Relaxed structures from a DFT study of CH2OH adsorbed on Al/Rh-terminated RhAl(110)

They can include metastable forms and reference structures, such as a clean host or a free molecule. Learned potentials proposed many of the starting structures, and made any amorphous part.

A slab (Al32CH3ORh32), relaxed in rev-vdW-DF2 with the first 32 atoms held:
69
Lattice="10.3569 0 0 -3.4523 9.7646 0 0 0 22.5" pbc="T T F"
Rh 0.863 1.221 6
Al 3.452 1.221 6
Rh 6.042 1.221 6
Al 8.631 1.221 6
Al 0 3.662 6
Rh 2.589 3.662 6
Al 5.178 3.662 6
Rh 7.768 3.662 6
Rh -0.863 6.103 6
Al 1.726 6.103 6
Rh 4.315 6.103 6
Al 6.905 6.103 6
Al -1.726 8.544 6
Rh 0.863 8.544 6
Al 3.452 8.544 6
Rh 6.042 8.544 6
Al 0 0 8.114
Rh 2.589 0 8.114
Al 5.178 0 8.114
Rh 7.768 0 8.114
Rh -0.863 2.441 8.114
Al 1.726 2.441 8.114
Rh 4.315 2.441 8.114
Al 6.905 2.441 8.114
Al -1.726 4.882 8.114
Rh 0.863 4.882 8.114
Al 3.452 4.882 8.114
Rh 6.042 4.882 8.114
Rh -2.589 7.324 8.114
Al 0 7.324 8.114
Rh 2.589 7.324 8.114
Al 5.179 7.324 8.114
Rh 0.865 1.227 10.2
Al 3.451 1.223 10.245
Rh 6.046 1.215 10.18
Al 8.627 1.215 10.239
Rh 2.565 3.665 10.203
Al 5.177 3.661 10.235
Rh 7.761 3.666 10.182
Rh -0.836 6.089 10.191
Rh 4.315 6.106 10.183
Al 6.909 6.106 10.244
Al -1.727 8.54 10.24
Rh 0.864 8.542 10.187
Al 3.453 8.546 10.247
Rh 6.04 8.545 10.185
Al -0.002 3.659 10.27
Al 1.729 6.107 10.262
Rh 4.321 2.449 12.227
Rh 9.462 2.423 12.235
Rh 6.037 4.884 12.25
Rh -2.591 7.326 12.243
Rh -0.868 9.761 12.243
Rh 2.595 7.337 12.256
Rh 4.309 9.763 12.255
Al 5.175 0.013 12.431
Al 6.887 2.436 12.44
Rh 0.825 4.895 12.369
Al 3.46 4.887 12.357
Al 8.611 4.892 12.405
Al -0.009 7.326 12.439
Al 5.185 7.331 12.441
Al 6.9 9.758 12.432
Al 1.734 2.427 12.574
C 1.211 4.354 14.39
O 1.654 2.909 14.469
H 1.975 4.952 14.905
H 2.494 2.822 14.962
H 0.277 4.391 14.961

A slab (Al32CH3ORh32), relaxed in rev-vdW-DF2 with the first 32 atoms held:
69
Lattice="10.3569 0 0 -3.4523 9.7646 0 0 0 22.5" pbc="T T F"
Rh 0.863 1.221 6
Al 3.452 1.221 6
Rh 6.042 1.221 6
Al 8.631 1.221 6
Al 0 3.662 6
Rh 2.589 3.662 6
Al 5.178 3.662 6
Rh 7.768 3.662 6
Rh -0.863 6.103 6
Al 1.726 6.103 6
Rh 4.315 6.103 6
Al 6.905 6.103 6
Al -1.726 8.544 6
Rh 0.863 8.544 6
Al 3.452 8.544 6
Rh 6.042 8.544 6
Al 0 0 8.114
Rh 2.589 0 8.114
Al 5.178 0 8.114
Rh 7.768 0 8.114
Rh -0.863 2.441 8.114
Al 1.726 2.441 8.114
Rh 4.315 2.441 8.114
Al 6.905 2.441 8.114
Al -1.726 4.882 8.114
Rh 0.863 4.882 8.114
Al 3.452 4.882 8.114
Rh 6.042 4.882 8.114
Rh -2.589 7.324 8.114
Al 0 7.324 8.114
Rh 2.589 7.324 8.114
Al 5.179 7.324 8.114
Rh 0.864 1.219 10.187
Al 3.453 1.223 10.247
Rh 6.04 1.222 10.185
Al 8.629 1.217 10.24
Al -0.001 3.664 10.245
Rh 2.594 3.656 10.18
Al 5.175 3.656 10.24
Rh 7.77 3.669 10.2
Rh -0.887 6.106 10.203
Al 1.725 6.102 10.235
Rh 4.309 6.108 10.182
Rh 0.863 8.547 10.183
Al 3.457 8.548 10.244
Rh 6.069 8.53 10.191
Al 6.902 6.1 10.27
Al -1.723 8.548 10.262
Rh 7.766 0.003 12.243
Rh 9.489 2.438 12.243
Rh 0.868 4.891 12.228
Rh 6.01 4.864 12.235
Rh 2.585 7.326 12.25
Rh 2.595 0.013 12.256
Rh 4.309 2.44 12.255
Al 5.185 0.008 12.441
Al 10.347 0.002 12.439
Al 6.9 2.434 12.432
Al 1.722 2.454 12.431
Al 3.435 4.877 12.439
Al 0.008 7.328 12.357
Al 5.159 7.333 12.405
Rh 7.73 7.337 12.369
Al -1.718 4.868 12.576
C -2.24 6.798 14.391
O -1.803 5.351 14.47
H -1.472 7.392 14.902
H -0.969 5.258 14.971
H 7.185 6.841 14.964

A slab (Al32CH3ORh32), relaxed in rev-vdW-DF2 with the first 32 atoms held:
69
Lattice="10.3569 0 0 -3.4523 9.7646 0 0 0 22.5" pbc="T T F"
Rh 0.863 1.221 6
Al 3.452 1.221 6
Rh 6.042 1.221 6
Al 8.631 1.221 6
Al 0 3.662 6
Rh 2.589 3.662 6
Al 5.178 3.662 6
Rh 7.768 3.662 6
Rh -0.863 6.103 6
Al 1.726 6.103 6
Rh 4.315 6.103 6
Al 6.905 6.103 6
Al -1.726 8.544 6
Rh 0.863 8.544 6
Al 3.452 8.544 6
Rh 6.042 8.544 6
Al 0 0 8.114
Rh 2.589 0 8.114
Al 5.178 0 8.114
Rh 7.768 0 8.114
Rh -0.863 2.441 8.114
Al 1.726 2.441 8.114
Rh 4.315 2.441 8.114
Al 6.905 2.441 8.114
Al -1.726 4.882 8.114
Rh 0.863 4.882 8.114
Al 3.452 4.882 8.114
Rh 6.042 4.882 8.114
Rh -2.589 7.324 8.114
Al 0 7.324 8.114
Rh 2.589 7.324 8.114
Al 5.179 7.324 8.114
Rh 0.86 1.223 10.185
Al 3.45 1.217 10.24
Rh 6.042 1.218 10.187
Al 8.631 1.222 10.248
Al -0.004 3.654 10.24
Rh 2.592 3.669 10.199
Al 5.176 3.663 10.244
Rh 7.772 3.656 10.179
Rh -0.869 6.108 10.18
Rh 4.291 6.108 10.207
Al 6.903 6.103 10.234
Al -1.721 8.549 10.243
Rh 0.893 8.531 10.189
Rh 6.04 8.547 10.185
Al 1.723 6.098 10.269
Al 3.456 8.55 10.261
Rh 2.588 0.004 12.242
Rh 4.308 2.435 12.245
Rh 0.83 4.859 12.234
Rh 6.053 4.886 12.222
Rh 7.763 7.328 12.247
Rh 7.773 0.01 12.258
Rh 9.486 2.44 12.258
Al 0.008 0.01 12.444
Al 1.72 2.434 12.438
Al 6.9 2.448 12.426
Al 8.621 4.878 12.436
Al -0.024 7.336 12.399
Rh 2.542 7.318 12.369
Al 5.18 7.329 12.371
Al 1.715 9.759 12.442
Al 3.468 4.864 12.582
C 2.773 6.766 14.404
O 3.46 5.419 14.456
H 1.797 6.638 14.886
H 3.397 7.446 14.995
H 3.143 4.862 15.194

A slab (Al32CH3ORh32), relaxed in rev-vdW-DF2 with the first 32 atoms held:
69
Lattice="10.3569 0 0 -3.4523 9.7646 0 0 0 22.5" pbc="T T F"
Rh 0.863 1.221 6
Al 3.452 1.221 6
Rh 6.042 1.221 6
Al 8.631 1.221 6
Al 0 3.662 6
Rh 2.589 3.662 6
Al 5.178 3.662 6
Rh 7.768 3.662 6
Rh -0.863 6.103 6
Al 1.726 6.103 6
Rh 4.315 6.103 6
Al 6.905 6.103 6
Al -1.726 8.544 6
Rh 0.863 8.544 6
Al 3.452 8.544 6
Rh 6.042 8.544 6
Al 0 0 8.114
Rh 2.589 0 8.114
Al 5.178 0 8.114
Rh 7.768 0 8.114
Rh -0.863 2.441 8.114
Al 1.726 2.441 8.114
Rh 4.315 2.441 8.114
Al 6.905 2.441 8.114
Al -1.726 4.882 8.114
Rh 0.863 4.882 8.114
Al 3.452 4.882 8.114
Rh 6.042 4.882 8.114
Rh -2.589 7.324 8.114
Al 0 7.324 8.114
Rh 2.589 7.324 8.114
Al 5.179 7.324 8.114
Rh 0.849 1.241 10.183
Al 3.451 1.218 10.24
Rh 6.057 1.209 10.198
Rh 2.586 3.662 10.188
Al 5.175 3.667 10.244
Rh 7.793 3.653 10.187
Rh -0.863 6.101 10.189
Rh 4.308 6.108 10.183
Al 6.904 6.101 10.241
Al -1.719 8.541 10.243
Rh 0.871 8.537 10.183
Rh 6.024 8.555 10.194
Al 8.629 1.219 10.263
Al 0.004 3.668 10.268
Al 1.722 6.097 10.253
Al 3.45 8.542 10.277
Rh 2.605 0.003 12.241
Rh 4.302 2.431 12.247
Rh 6.037 4.9 12.243
Rh 7.793 0.024 12.328
Rh 0.854 4.87 12.269
Rh 2.577 7.307 12.267
Rh 7.763 7.311 12.25
Al -3.377 9.737 12.347
Al 1.704 2.433 12.444
Rh 9.434 2.368 12.399
Al 6.849 2.503 12.366
Al 3.452 4.867 12.434
Al 8.63 4.865 12.444
Al -0.014 7.32 12.438
Al 5.171 7.318 12.414
Al 1.721 9.754 12.419
C 9.139 1.813 14.448
O 8.126 0.736 14.53
H -0.297 1.461 14.934
H 8.739 2.665 15.013
H 8.452 0.025 15.112
